Relaxed point defects in MgZn4O5 (P3m1)

Each is one defect in a periodic cell, named by the atoms that it adds and removes. Nearby atoms may have rearranged, and its site needn't be the most stable one. Unless it was free, the lattice is the bulk crystal's, which may come from another functional.

Mg in place of one O atom (Mg19O89Zn72, charge +3, atomic moments summing to 0.5 μB), relaxed in r2SCAN:
180
Lattice="9.7352 0 0 4.8676 8.4309 0 0 0 25.9006" pbc="T T T"
Mg 3.256 0.007 0.04
Mg 6.481 0.007 0.041
Mg 9.736 0.005 0.011
Mg 4.868 2.809 0.034
Mg 3.244 5.616 0.041
Mg 6.492 5.617 0.039
Mg 9.736 5.629 0.013
O 3.237 1.884 0.529
O 6.501 1.885 0.529
O 9.737 1.885 0.486
O 4.869 4.683 0.538
O 8.121 4.68 0.516
O 11.352 4.68 0.517
O 6.491 7.499 0.517
O 9.737 7.493 0.549
O 12.983 7.5 0.517
Zn 3.236 1.875 2.525
Zn 6.495 1.876 2.525
Zn 9.733 1.88 2.486
Zn 4.865 4.68 2.532
Zn 8.117 4.677 2.513
Zn 11.348 4.676 2.514
Zn 6.488 7.496 2.517
Zn 9.733 7.487 2.538
Zn 12.979 7.496 2.518
O 3.241 0.001 3.127
O 6.492 0.001 3.126
O 9.734 0.009 3.113
O 4.866 2.805 3.128
O 8.119 2.809 3.128
O 11.349 2.808 3.129
O 6.494 5.62 3.117
O 9.734 5.614 3.135
O 12.973 5.621 3.117
Mg 0.001 0.003 5.09
Mg 3.245 0.001 5.101
Mg 6.492 0.002 5.101
Mg 1.621 2.809 5.103
Mg 4.868 2.806 5.102
Mg 8.116 2.809 5.103
Mg 6.495 5.62 5.092
Mg 9.736 5.617 5.108
Mg 12.977 5.62 5.092
O 4.869 4.685 5.649
O 3.246 1.874 5.672
O 6.493 1.874 5.671
O 9.737 1.871 5.673
O 8.112 4.683 5.671
O 11.362 4.683 5.671
O 6.489 7.494 5.661
O 9.737 7.495 5.661
O 12.985 7.494 5.66
Zn 3.243 1.87 7.636
Zn 6.488 1.87 7.635
Zn 9.733 1.868 7.636
Zn 4.865 4.682 7.609
Zn 8.108 4.681 7.635
Zn 11.358 4.681 7.635
Zn 6.484 7.491 7.624
Zn 9.733 7.493 7.624
Zn 12.981 7.491 7.623
O 1.62 2.807 8.273
O 4.866 2.816 8.269
O 8.112 2.807 8.273
O 3.251 5.619 8.271
O 6.482 5.618 8.271
O 9.734 5.622 8.266
O 4.866 8.425 8.279
O 8.109 8.424 8.27
O 11.358 8.424 8.27
Zn 1.622 2.803 10.224
Zn 4.873 2.825 10.219
Zn 8.122 2.803 10.224
Zn 3.263 5.62 10.221
Zn 6.481 5.62 10.221
Zn 9.739 5.627 10.216
Zn 4.871 8.422 10.231
Zn 8.113 8.418 10.222
Zn 11.364 8.419 10.222
O 3.254 1.867 10.863
O 6.489 1.867 10.865
O 9.739 1.863 10.898
O 4.871 4.686 10.927
O 8.113 4.685 10.863
O 11.364 4.686 10.863
O 6.492 7.485 10.91
O 9.738 7.492 10.897
O 12.983 7.486 10.91
Zn 3.275 1.839 12.792
Zn 6.457 1.84 12.793
Zn 9.734 1.845 12.838
Zn 8.109 4.701 12.788
Zn 11.358 4.7 12.79
Zn 6.509 7.464 12.849
Zn 9.733 7.499 12.838
Zn 12.956 7.464 12.849
Zn 4.865 4.681 12.875
O 1.634 2.807 13.45
O 8.102 2.807 13.45
O 4.867 2.794 13.531
O 9.735 5.609 13.5
O 4.867 8.414 13.533
O 8.111 8.425 13.533
O 11.358 8.425 13.534
O 6.512 5.595 13.585
O 12.958 5.597 13.585
Zn 1.807 2.823 15.323
Zn 7.924 2.827 15.321
Zn 9.738 5.706 15.41
Zn 4.869 8.198 15.423
Zn 4.867 2.787 15.48
Zn 6.528 5.568 15.533
Zn 12.944 5.569 15.535
Zn 8.117 8.418 15.481
Zn 11.356 8.42 15.482
O 3.24 1.859 16.144
O 6.494 1.861 16.144
O 4.868 4.664 16.151
O 6.502 7.459 16.159
O 9.736 7.496 16.153
O 12.97 7.461 16.16
O 8.229 4.577 16.257
O 11.243 4.577 16.252
Mg 9.735 3.58 17.249
Zn 3.22 1.894 18.12
Zn 6.51 1.895 18.121
Zn 4.864 4.669 18.12
Zn 6.489 7.549 18.126
Zn 9.733 7.516 18.124
Zn 12.979 7.549 18.128
Zn 7.908 4.849 18.346
Zn 11.554 4.846 18.35
O 8.226 2.887 18.613
O 11.241 2.887 18.615
O 3.242 0.024 18.741
O 6.491 0.025 18.742
O 4.866 2.81 18.732
O 9.732 5.537 18.65
O 3.369 5.714 18.837
O 6.359 5.716 18.837
O 4.868 8.302 18.889
Zn 9.734 1.715 19.061
Zn 3.259 0.01 20.746
Zn 6.486 0.009 20.746
Zn 4.872 2.825 20.738
Zn 9.739 5.664 20.731
Zn 3.295 5.657 20.849
Zn 6.447 5.656 20.849
Zn 1.695 2.88 20.873
Zn 8.045 2.881 20.872
Zn 4.871 8.271 20.966
O 9.738 1.874 21.165
O 3.255 1.883 21.307
O 6.487 1.881 21.308
O 8.12 4.736 21.289
O 11.356 4.736 21.289
O 9.739 7.506 21.31
O 4.87 4.666 21.382
O 6.552 7.505 21.417
O 12.925 7.505 21.42
Zn 3.266 1.86 23.344
Zn 6.467 1.86 23.344
Zn 9.734 1.872 23.344
Zn 8.114 4.717 23.346
Zn 11.353 4.716 23.345
Zn 9.734 7.507 23.332
Zn 4.865 4.667 23.395
Zn 6.522 7.486 23.433
Zn 12.946 7.486 23.436
O 8.114 2.818 23.847
O 11.355 2.817 23.848
O 3.264 0.011 23.945
O 6.469 0.011 23.947
O 9.735 0.01 23.891
O 4.866 2.798 23.937
O 3.242 5.607 23.941
O 6.49 5.608 23.939
O 9.734 5.635 23.908
Mg 1.627 2.816 25.879
Mg 8.11 2.816 25.879

Zn in place of one O atom (Mg18O89Zn73, charge +2), relaxed in r2SCAN:
180
Lattice="9.7352 0 0 4.8676 8.4309 0 0 0 25.9006" pbc="T T T"
Mg 3.255 0.004 0.039
Mg 6.484 0.005 0.038
Mg 4.87 2.813 0.014
Mg 3.247 5.609 0.042
Mg 6.492 5.607 0.039
Mg 9.736 5.624 0.017
O 3.246 1.883 0.542
O 6.497 1.883 0.542
O 9.739 1.868 0.505
O 8.123 4.674 0.539
O 11.352 4.675 0.54
O 6.491 7.493 0.531
O 12.984 7.495 0.532
O 4.87 4.679 0.559
O 9.738 7.491 0.558
Zn 3.242 1.885 2.534
Zn 6.491 1.885 2.533
Zn 9.734 1.873 2.504
Zn 4.866 4.682 2.544
Zn 8.117 4.68 2.531
Zn 11.349 4.68 2.532
Zn 6.487 7.497 2.529
Zn 9.734 7.495 2.544
Zn 12.981 7.498 2.53
O 3.241 0.007 3.139
O 6.492 0.008 3.14
O 9.735 0.005 3.138
O 8.121 2.809 3.143
O 11.349 2.809 3.143
O 6.495 5.624 3.139
O 9.734 5.622 3.149
O 12.974 5.624 3.139
O 4.867 2.811 3.153
Mg 3.245 0.013 5.115
Mg 6.493 0.013 5.115
Mg 9.736 0.013 5.114
Mg 4.869 2.821 5.126
Mg 8.116 2.821 5.118
Mg 11.356 2.821 5.118
Mg 6.493 5.632 5.115
Mg 9.736 5.631 5.123
Mg 12.98 5.632 5.115
O 3.245 1.885 5.68
O 6.494 1.885 5.68
O 9.737 1.884 5.682
O 4.869 4.7 5.678
O 8.113 4.696 5.681
O 11.361 4.695 5.682
O 6.491 7.507 5.679
O 9.737 7.509 5.677
O 12.983 7.506 5.68
Zn 4.865 4.709 7.649
Zn 6.488 7.513 7.649
Zn 9.733 7.517 7.649
Zn 12.979 7.512 7.649
Zn 3.241 1.888 7.65
Zn 6.49 1.889 7.65
Zn 9.734 1.893 7.651
Zn 8.107 4.704 7.653
Zn 11.36 4.703 7.653
O 3.242 0.015 8.283
O 6.491 0.015 8.281
O 9.734 0.018 8.278
O 4.866 2.832 8.265
O 8.111 2.83 8.274
O 11.358 2.83 8.277
O 6.487 5.643 8.285
O 9.735 5.641 8.268
O 12.981 5.642 8.288
Zn 3.247 0.016 10.247
Zn 6.501 0.016 10.244
Zn 9.741 0.03 10.237
Zn 4.872 2.845 10.226
Zn 8.115 2.843 10.237
Zn 11.37 2.842 10.24
Zn 6.485 5.659 10.248
Zn 9.744 5.652 10.229
Zn 12.996 5.658 10.252
O 3.255 1.896 10.881
O 6.489 1.898 10.872
O 9.74 1.905 10.884
O 4.873 4.709 10.901
O 8.115 4.721 10.879
O 11.366 4.719 10.886
O 6.486 7.528 10.914
O 9.741 7.519 10.896
O 12.994 7.528 10.915
Zn 3.269 1.887 12.832
Zn 6.454 1.883 12.82
Zn 9.731 1.909 12.832
Zn 8.102 4.761 12.83
Zn 11.363 4.754 12.839
Zn 4.865 4.72 12.858
Zn 6.476 7.542 12.872
Zn 9.733 7.529 12.855
Zn 12.989 7.542 12.873
O 8.094 2.856 13.445
O 3.243 0.033 13.529
O 6.489 0.035 13.529
O 4.867 2.846 13.527
O 11.367 2.853 13.455
O 6.484 5.667 13.533
O 9.733 5.654 13.518
O 12.984 5.668 13.532
O 9.734 0.073 13.582
Zn 7.914 2.919 15.332
Zn 1.765 2.896 15.352
Zn 3.249 0.019 15.489
Zn 6.478 0.019 15.488
Zn 9.736 0.092 15.531
Zn 4.855 2.857 15.49
Zn 6.464 5.689 15.491
Zn 9.729 5.662 15.473
Zn 12.991 5.687 15.491
O 3.242 1.906 16.132
O 6.474 1.906 16.131
O 4.861 4.725 16.138
O 8.105 4.702 16.135
O 11.353 4.701 16.133
O 9.731 7.517 16.145
O 6.468 7.561 16.158
O 13 7.564 16.154
Zn 9.7 2.432 16.987
Zn 3.231 1.865 18.109
Zn 6.505 1.862 18.109
Zn 4.86 4.666 18.112
Zn 8.119 4.709 18.122
Zn 11.34 4.702 18.121
Zn 6.51 7.436 18.124
Zn 12.956 7.44 18.123
Zn 9.733 7.519 18.118
O 8.26 2.742 18.616
O 11.231 2.751 18.649
O 3.225 0.004 18.733
O 6.506 0.003 18.734
O 4.871 2.785 18.717
O 3.226 5.564 18.741
O 6.499 5.56 18.745
O 9.732 5.633 18.729
O 4.867 8.155 18.936
Zn 9.754 1.572 19.223
Zn 4.876 2.81 20.703
Zn 3.245 5.587 20.724
Zn 6.494 5.586 20.727
Zn 9.741 5.649 20.72
Zn 8.126 8.418 20.717
Zn 11.351 8.417 20.719
Zn 1.71 2.859 20.834
Zn 8.049 2.852 20.832
Zn 4.87 8.147 21.023
O 9.744 1.808 21.222
O 3.264 1.859 21.312
O 6.49 1.86 21.307
O 4.869 4.671 21.325
O 8.138 4.685 21.317
O 11.34 4.689 21.325
O 9.738 7.499 21.327
O 6.581 7.425 21.396
O 12.896 7.426 21.397
Zn 3.269 1.855 23.331
Zn 6.472 1.856 23.329
Zn 9.742 1.854 23.342
Zn 4.866 4.675 23.329
Zn 8.118 4.69 23.335
Zn 11.354 4.694 23.34
Zn 9.735 7.493 23.323
Zn 6.54 7.454 23.4
Zn 12.932 7.456 23.4
O 1.623 2.796 23.878
O 4.871 2.805 23.923
O 8.121 2.793 23.874
O 9.735 5.622 23.926
O 4.87 8.407 23.871
O 3.261 0.002 23.952
O 6.475 0.004 23.951
O 3.246 5.588 23.954
O 6.492 5.584 23.95
Mg 1.627 2.809 25.891
Mg 8.114 2.809 25.889
Mg 4.87 8.422 25.891

Zn in place of one O atom (Mg18O89Zn73, charge +4), loosely relaxed in r2SCAN:
180
Lattice="9.7352 0 0 4.8676 8.4309 0 0 0 25.9006" pbc="T T T"
Mg 4.869 2.818 0.047
Mg 6.489 5.621 0.049
Mg 9.737 5.638 0.025
Mg 4.869 8.428 0.02
Mg 3.255 0.009 0.054
Mg 6.484 0.009 0.056
Mg 3.249 5.621 0.05
O 3.238 1.889 0.52
O 6.502 1.89 0.519
O 9.738 1.886 0.46
O 4.87 4.689 0.541
O 8.122 4.684 0.503
O 11.353 4.684 0.505
O 6.492 7.501 0.517
O 9.738 7.499 0.547
O 12.984 7.501 0.518
Zn 3.238 1.877 2.519
Zn 6.494 1.878 2.518
Zn 9.733 1.88 2.476
Zn 4.866 4.68 2.532
Zn 8.117 4.677 2.503
Zn 11.35 4.676 2.506
Zn 6.488 7.494 2.517
Zn 9.733 7.488 2.536
Zn 12.98 7.494 2.518
O 3.241 0.002 3.114
O 6.492 0.003 3.113
O 9.735 0.011 3.098
O 4.867 2.804 3.117
O 8.121 2.808 3.109
O 11.348 2.807 3.11
O 6.497 5.619 3.106
O 9.734 5.612 3.117
O 12.972 5.619 3.107
Mg 0.001 0 5.073
Mg 1.621 2.805 5.083
Mg 4.869 2.803 5.088
Mg 8.117 2.805 5.082
Mg 3.243 5.616 5.079
Mg 6.495 5.616 5.079
Mg 9.736 5.612 5.089
Mg 8.112 8.429 5.086
Mg 11.361 8.429 5.085
O 4.869 4.681 5.64
O 6.489 7.49 5.645
O 9.737 7.491 5.643
O 12.986 7.491 5.645
O 3.245 1.871 5.655
O 6.494 1.871 5.654
O 9.737 1.868 5.655
O 8.113 4.678 5.654
O 11.361 4.678 5.654
Zn 3.24 1.867 7.61
Zn 6.49 1.868 7.61
Zn 9.733 1.864 7.609
Zn 4.865 4.679 7.592
Zn 8.107 4.676 7.609
Zn 11.358 4.678 7.61
Zn 6.482 7.487 7.6
Zn 9.733 7.49 7.598
Zn 12.982 7.487 7.6
O 1.618 2.804 8.266
O 4.866 2.81 8.261
O 8.113 2.803 8.267
O 3.249 5.615 8.266
O 6.482 5.614 8.265
O 9.733 5.617 8.255
O 4.865 8.422 8.274
O 8.107 8.42 8.26
O 11.358 8.421 8.26
Zn 1.619 2.796 10.208
Zn 4.871 2.817 10.203
Zn 8.124 2.795 10.21
Zn 3.259 5.612 10.209
Zn 6.485 5.61 10.207
Zn 9.738 5.622 10.196
Zn 4.871 8.412 10.218
Zn 8.112 8.414 10.203
Zn 11.363 8.414 10.204
O 3.25 1.862 10.864
O 6.489 1.862 10.865
O 9.739 1.853 10.906
O 4.871 4.679 10.922
O 8.115 4.676 10.864
O 11.361 4.678 10.863
O 6.493 7.476 10.909
O 9.736 7.488 10.887
O 12.981 7.478 10.91
Zn 3.276 1.821 12.777
Zn 6.452 1.82 12.778
Zn 9.732 1.824 12.831
Zn 8.115 4.702 12.775
Zn 11.351 4.704 12.775
Zn 6.522 7.446 12.831
Zn 12.945 7.448 12.833
Zn 9.733 7.502 12.814
Zn 4.863 4.667 12.854
O 1.622 2.8 13.466
O 4.866 2.784 13.541
O 8.111 2.798 13.467
O 9.734 5.612 13.494
O 4.868 8.395 13.543
O 8.108 8.416 13.539
O 11.361 8.416 13.54
O 3.224 5.582 13.602
O 6.51 5.58 13.601
Zn 2.024 2.974 15.271
Zn 7.71 2.969 15.272
Zn 9.739 5.744 15.397
Zn 4.872 7.978 15.374
Zn 4.868 2.774 15.489
Zn 3.229 5.583 15.546
Zn 6.513 5.581 15.545
Zn 8.116 8.417 15.482
Zn 11.361 8.415 15.483
O 6.489 1.85 16.164
O 3.244 1.851 16.162
O 8.257 4.583 16.225
O 11.221 4.591 16.223
O 4.871 4.654 16.157
O 6.516 7.451 16.195
O 9.735 7.514 16.157
O 12.962 7.454 16.196
Zn 9.736 3.515 17.198
Zn 4.862 4.673 18.145
Zn 9.732 7.564 18.132
Zn 3.216 1.909 18.152
Zn 6.508 1.906 18.154
Zn 6.489 7.543 18.184
Zn 12.98 7.544 18.186
Zn 7.983 4.845 18.378
Zn 11.475 4.853 18.376
O 8.252 2.868 18.501
O 11.21 2.873 18.502
O 4.864 2.814 18.742
O 9.728 5.644 18.724
O 3.235 0.046 18.751
O 6.496 0.043 18.752
O 3.335 5.684 18.82
O 6.391 5.685 18.82
O 4.868 8.334 18.891
Zn 9.731 1.752 19.133
Zn 3.258 0.016 20.76
Zn 6.488 0.015 20.76
Zn 4.872 2.834 20.756
Zn 3.29 5.653 20.843
Zn 6.45 5.653 20.844
Zn 9.737 5.701 20.784
Zn 4.871 8.27 20.986
Zn 1.692 2.878 21.069
Zn 8.051 2.876 21.083
O 9.74 1.877 21.186
O 3.266 1.882 21.327
O 6.474 1.88 21.33
O 8.124 4.746 21.304
O 11.351 4.746 21.304
O 9.739 7.54 21.338
O 4.87 4.676 21.377
O 6.554 7.502 21.411
O 12.924 7.502 21.414
Zn 3.279 1.856 23.385
Zn 6.453 1.855 23.389
Zn 9.737 1.854 23.434
Zn 4.865 4.679 23.4
Zn 8.114 4.736 23.388
Zn 11.354 4.735 23.386
Zn 6.524 7.482 23.438
Zn 9.734 7.527 23.359
Zn 12.943 7.482 23.44
O 8.113 2.822 23.825
O 11.358 2.823 23.828
O 4.866 2.813 23.944
O 3.247 5.611 23.946
O 6.486 5.611 23.944
O 9.734 5.651 23.913
O 4.867 8.425 23.889
O 3.255 0.012 23.955
O 6.478 0.011 23.958
Mg 1.633 2.823 25.883
Mg 8.107 2.822 25.881

Zn in place of one O atom (Mg18O89Zn73, charge +1, atomic moments summing to 0.6 μB), relaxed in r2SCAN:
180
Lattice="9.7352 0 0 4.8676 8.4309 0 0 0 25.9006" pbc="T T T"
Mg 3.254 0.001 0.038
Mg 6.486 0.001 0.037
Mg 4.871 2.809 0.013
Mg 3.247 5.607 0.038
Mg 6.493 5.605 0.036
Mg 9.737 5.619 0.017
O 9.739 1.865 0.535
O 3.246 1.88 0.558
O 6.497 1.88 0.558
O 4.871 4.676 0.57
O 8.122 4.671 0.556
O 11.354 4.672 0.556
O 6.491 7.49 0.55
O 9.738 7.488 0.571
O 12.985 7.491 0.551
Zn 3.242 1.883 2.539
Zn 6.491 1.883 2.54
Zn 9.734 1.872 2.524
Zn 4.866 4.681 2.546
Zn 8.117 4.678 2.538
Zn 11.35 4.679 2.539
Zn 6.487 7.497 2.537
Zn 9.734 7.493 2.546
Zn 12.981 7.497 2.537
O 3.243 0.005 3.152
O 6.492 0.005 3.153
O 9.735 0.003 3.155
O 4.867 2.811 3.165
O 8.118 2.809 3.159
O 11.352 2.809 3.159
O 6.494 5.622 3.152
O 9.735 5.621 3.163
O 12.975 5.623 3.151
Mg 3.245 0.012 5.123
Mg 6.492 0.012 5.124
Mg 9.736 0.012 5.126
Mg 4.869 2.822 5.135
Mg 8.115 2.821 5.13
Mg 11.358 2.821 5.129
Mg 6.492 5.633 5.124
Mg 9.736 5.631 5.133
Mg 12.98 5.633 5.123
O 3.245 1.884 5.686
O 6.493 1.884 5.686
O 9.737 1.885 5.689
O 4.869 4.701 5.685
O 8.112 4.697 5.687
O 11.362 4.696 5.687
O 6.492 7.507 5.687
O 9.737 7.509 5.684
O 12.982 7.506 5.687
Zn 3.24 1.889 7.66
Zn 6.49 1.89 7.659
Zn 9.734 1.895 7.661
Zn 4.865 4.715 7.659
Zn 8.106 4.708 7.661
Zn 11.362 4.707 7.661
Zn 6.488 7.517 7.661
Zn 9.732 7.521 7.659
Zn 12.979 7.516 7.66
O 3.242 0.018 8.293
O 6.49 0.018 8.288
O 9.734 0.021 8.286
O 4.865 2.835 8.262
O 8.11 2.833 8.275
O 11.358 2.833 8.278
O 6.487 5.647 8.293
O 9.735 5.644 8.267
O 12.98 5.647 8.295
Zn 4.867 2.847 10.232
Zn 8.11 2.846 10.248
Zn 9.742 5.653 10.239
Zn 3.243 0.017 10.271
Zn 6.5 0.015 10.263
Zn 9.739 0.03 10.258
Zn 11.367 2.845 10.252
Zn 6.483 5.665 10.271
Zn 12.993 5.663 10.273
O 3.252 1.9 10.876
O 6.485 1.899 10.863
O 9.737 1.908 10.876
O 4.87 4.709 10.894
O 8.114 4.722 10.872
O 11.363 4.72 10.882
O 6.482 7.532 10.922
O 9.739 7.519 10.891
O 12.992 7.531 10.921
Zn 3.265 1.888 12.839
Zn 6.452 1.883 12.822
Zn 9.731 1.908 12.836
Zn 8.097 4.766 12.835
Zn 11.365 4.756 12.846
Zn 4.864 4.721 12.864
Zn 6.469 7.546 12.896
Zn 9.733 7.53 12.862
Zn 12.996 7.544 12.894
O 8.092 2.857 13.419
O 11.364 2.854 13.441
O 3.244 0.034 13.515
O 6.489 0.035 13.513
O 4.865 2.846 13.505
O 6.479 5.668 13.521
O 9.733 5.654 13.498
O 12.985 5.667 13.523
O 9.732 0.08 13.586
Zn 1.751 2.888 15.348
Zn 7.919 2.928 15.315
Zn 3.246 0.012 15.487
Zn 6.484 0.014 15.484
Zn 4.853 2.859 15.478
Zn 6.458 5.702 15.493
Zn 9.728 5.661 15.464
Zn 12.993 5.696 15.493
Zn 9.74 0.15 15.556
O 3.241 1.904 16.101
O 6.476 1.906 16.096
O 4.859 4.723 16.114
O 8.099 4.712 16.104
O 11.356 4.701 16.104
O 9.736 7.517 16.124
O 6.461 7.571 16.146
O 13.008 7.573 16.142
Zn 9.686 2.429 16.97
Zn 3.237 1.866 18.082
Zn 6.502 1.864 18.079
Zn 4.864 4.667 18.09
Zn 8.12 4.705 18.094
Zn 11.342 4.698 18.098
Zn 6.516 7.436 18.114
Zn 12.958 7.441 18.116
Zn 9.734 7.517 18.102
O 8.255 2.738 18.603
O 11.246 2.753 18.636
O 3.231 0.008 18.72
O 6.506 0.007 18.718
O 4.873 2.786 18.705
O 3.228 5.563 18.725
O 6.502 5.559 18.729
O 9.733 5.631 18.711
O 4.871 8.162 18.921
Zn 9.764 1.582 19.21
Zn 4.878 2.807 20.691
Zn 3.245 5.585 20.702
Zn 6.498 5.582 20.706
Zn 9.741 5.642 20.695
Zn 8.127 8.412 20.698
Zn 11.35 8.412 20.699
Zn 8.047 2.847 20.804
Zn 1.72 2.856 20.803
Zn 4.871 8.148 20.986
O 9.748 1.808 21.226
O 3.269 1.852 21.318
O 6.489 1.854 21.314
O 4.869 4.67 21.328
O 8.139 4.681 21.321
O 11.342 4.686 21.326
O 9.738 7.492 21.33
O 6.58 7.422 21.398
O 12.897 7.424 21.398
Zn 9.742 1.845 23.32
Zn 3.266 1.853 23.323
Zn 6.475 1.854 23.322
Zn 4.867 4.673 23.319
Zn 8.121 4.681 23.324
Zn 11.353 4.686 23.326
Zn 9.736 7.488 23.315
Zn 6.539 7.453 23.387
Zn 12.933 7.455 23.388
O 1.62 2.791 23.896
O 4.871 2.802 23.936
O 8.125 2.787 23.895
O 9.736 5.616 23.939
O 4.87 8.402 23.894
O 3.263 -0.001 23.964
O 6.474 0 23.964
O 3.245 5.585 23.964
O 6.495 5.581 23.961
Mg 1.625 2.805 25.893
Mg 8.116 2.804 25.892
Mg 4.87 8.421 25.896

Zn in place of one O atom (Mg18O89Zn73, charge +3, atomic moments summing to 0.7 μB), relaxed in r2SCAN:
180
Lattice="9.7352 0 0 4.8676 8.4309 0 0 0 25.9006" pbc="T T T"
Mg 3.25 0.007 0.047
Mg 6.486 0.007 0.048
Mg 4.868 2.814 0.036
Mg 3.246 5.617 0.046
Mg 6.49 5.617 0.045
Mg 9.736 5.631 0.026
Mg 4.868 8.428 0.009
O 3.238 1.886 0.534
O 6.5 1.886 0.534
O 9.736 1.88 0.489
O 8.119 4.679 0.526
O 11.353 4.679 0.527
O 6.489 7.498 0.532
O 12.984 7.498 0.533
O 4.869 4.684 0.55
O 9.736 7.497 0.554
Zn 3.237 1.877 2.528
Zn 6.495 1.878 2.527
Zn 9.733 1.877 2.487
Zn 4.865 4.679 2.537
Zn 8.115 4.677 2.521
Zn 11.351 4.676 2.522
Zn 6.486 7.494 2.526
Zn 9.733 7.49 2.54
Zn 12.981 7.495 2.526
O 3.241 0.002 3.127
O 6.492 0.003 3.126
O 9.735 0.009 3.118
O 4.867 2.804 3.131
O 8.121 2.807 3.129
O 11.348 2.807 3.129
O 6.495 5.619 3.123
O 9.734 5.615 3.132
O 12.974 5.62 3.123
Mg 0.001 0.002 5.093
Mg 3.244 -0.001 5.101
Mg 6.493 0 5.1
Mg 1.62 2.806 5.103
Mg 4.868 2.804 5.104
Mg 8.117 2.807 5.103
Mg 3.243 5.618 5.097
Mg 6.495 5.617 5.097
Mg 9.736 5.615 5.106
O 3.245 1.872 5.669
O 6.493 1.872 5.669
O 9.737 1.869 5.674
O 4.87 4.683 5.652
O 8.114 4.681 5.669
O 11.361 4.681 5.669
O 6.49 7.492 5.661
O 9.737 7.493 5.659
O 12.984 7.492 5.661
Zn 3.243 1.868 7.631
Zn 6.489 1.869 7.631
Zn 9.734 1.866 7.633
Zn 4.866 4.68 7.609
Zn 8.11 4.679 7.631
Zn 11.359 4.679 7.631
Zn 6.486 7.488 7.622
Zn 9.734 7.491 7.619
Zn 12.981 7.489 7.621
O 1.621 2.805 8.272
O 4.867 2.812 8.266
O 8.113 2.805 8.272
O 3.25 5.616 8.271
O 6.484 5.615 8.27
O 9.735 5.618 8.263
O 4.867 8.422 8.276
O 8.11 8.422 8.266
O 11.359 8.422 8.266
Zn 1.624 2.802 10.218
Zn 4.873 2.819 10.213
Zn 8.12 2.801 10.218
Zn 3.261 5.615 10.217
Zn 6.484 5.614 10.216
Zn 9.74 5.623 10.21
Zn 4.872 8.416 10.223
Zn 8.115 8.413 10.214
Zn 11.363 8.413 10.214
O 3.253 1.863 10.861
O 6.489 1.863 10.862
O 9.739 1.859 10.89
O 4.871 4.681 10.918
O 8.115 4.681 10.867
O 11.363 4.682 10.867
O 6.492 7.481 10.903
O 9.738 7.489 10.892
O 12.984 7.483 10.904
Zn 3.278 1.842 12.786
Zn 6.452 1.842 12.786
Zn 9.733 1.852 12.824
Zn 8.11 4.712 12.791
Zn 11.358 4.713 12.793
Zn 6.512 7.47 12.839
Zn 9.734 7.499 12.834
Zn 12.954 7.47 12.84
Zn 4.865 4.681 12.861
O 1.632 2.809 13.447
O 8.102 2.808 13.447
O 4.866 2.798 13.527
O 9.735 5.615 13.504
O 4.868 8.424 13.534
O 8.11 8.428 13.523
O 11.36 8.428 13.524
O 6.505 5.603 13.574
O 12.965 5.604 13.577
Zn 1.858 2.872 15.31
Zn 7.874 2.872 15.309
Zn 9.737 5.713 15.429
Zn 4.87 8.104 15.406
Zn 4.866 2.802 15.483
Zn 3.223 5.582 15.534
Zn 6.515 5.579 15.53
Zn 8.12 8.429 15.476
Zn 11.353 8.429 15.477
O 3.243 1.867 16.146
O 6.488 1.868 16.145
O 8.216 4.614 16.221
O 11.257 4.616 16.219
O 4.868 4.674 16.151
O 6.511 7.47 16.169
O 9.735 7.518 16.151
O 12.963 7.474 16.17
Zn 9.733 3.18 17.043
Zn 3.215 1.919 18.136
Zn 6.51 1.917 18.135
Zn 4.865 4.689 18.136
Zn 9.732 7.59 18.132
Zn 6.501 7.525 18.154
Zn 12.967 7.527 18.157
Zn 8.057 4.84 18.279
Zn 11.408 4.84 18.279
O 8.227 2.87 18.61
O 11.236 2.872 18.614
O 4.864 2.82 18.729
O 3.226 0.058 18.751
O 6.505 0.057 18.751
O 3.293 5.661 18.788
O 6.437 5.662 18.788
O 9.732 5.704 18.758
O 4.869 8.285 18.894
Zn 9.73 1.707 19.102
Zn 4.871 2.832 20.728
Zn 3.259 0.02 20.756
Zn 6.486 0.019 20.756
Zn 3.273 5.639 20.795
Zn 6.463 5.639 20.796
Zn 9.736 5.699 20.781
Zn 1.686 2.885 20.932
Zn 8.051 2.885 20.936
Zn 4.871 8.257 20.975
O 9.737 1.862 21.185
O 3.259 1.891 21.322
O 6.481 1.89 21.323
O 8.124 4.739 21.324
O 11.346 4.739 21.325
O 4.868 4.683 21.361
O 6.557 7.487 21.402
O 9.738 7.546 21.353
O 12.92 7.487 21.403
Zn 3.272 1.865 23.356
Zn 6.463 1.865 23.358
Zn 9.736 1.862 23.374
Zn 4.865 4.681 23.376
Zn 8.114 4.723 23.367
Zn 11.355 4.723 23.367
Zn 6.526 7.48 23.413
Zn 9.735 7.524 23.36
Zn 12.945 7.48 23.413
O 4.867 2.815 23.941
O 8.117 2.819 23.852
O 11.354 2.819 23.853
O 9.735 5.646 23.927
O 4.869 8.43 23.89
O 3.255 0.019 23.956
O 6.482 0.019 23.957
O 3.247 5.613 23.952
O 6.487 5.612 23.951
Mg 1.626 2.816 25.884
Mg 8.11 2.816 25.883
